Relaxed point defects in MnLiPO4 (Cmcm)

Each is one defect in a periodic cell, named by the atoms that it adds and removes. Nearby atoms may have rearranged, and its site needn't be the most stable one. Unless it was free, the lattice is the bulk crystal's, which may come from another functional.

One interstitial H atom (HLi4Mn4O16P4, net moment 1 μB), relaxed in r2SCAN+U with the lattice free:
29
Lattice="-5.6826 -0.0872 -0.1304 -8.4433 -4.2743 6.0724 -16.7556 -0.174 12.2036" pbc="T T T"
Mn -5.635 -0.096 -0.048
O -7.234 -0.357 1.452
O -4.04 -0.281 1.576
O -5.594 -2.163 3.338
P -11.25 -3.079 4.493
Li -8.422 -1.398 4.556
O -11.358 -2.205 5.737
O -14.281 -2.32 6.202
O -13.16 -0.326 7.153
P -14.225 -1.401 7.42
O -15.545 -0.569 7.538
Li -11.273 -2.832 7.654
O -13.981 -2.181 8.714
Mn -14.045 -4.299 9.13
O -16.861 -2.194 9.4
O -18.096 -4.017 10.634
O -15.597 -4.031 10.598
P -16.839 -3.083 10.643
Li -19.446 -1.595 10.552
O -16.799 -2.231 11.91
Mn -19.763 -4.36 12.163
O -19.582 -2.263 12.526
Li -22.57 -2.995 13.627
P -19.546 -1.399 13.784
H -20.603 -4.361 14.563
O -25.169 -2.323 14.94
Mn -25.056 -4.376 15.362
O -26.738 -4.163 16.761
O -23.521 -4.189 16.806
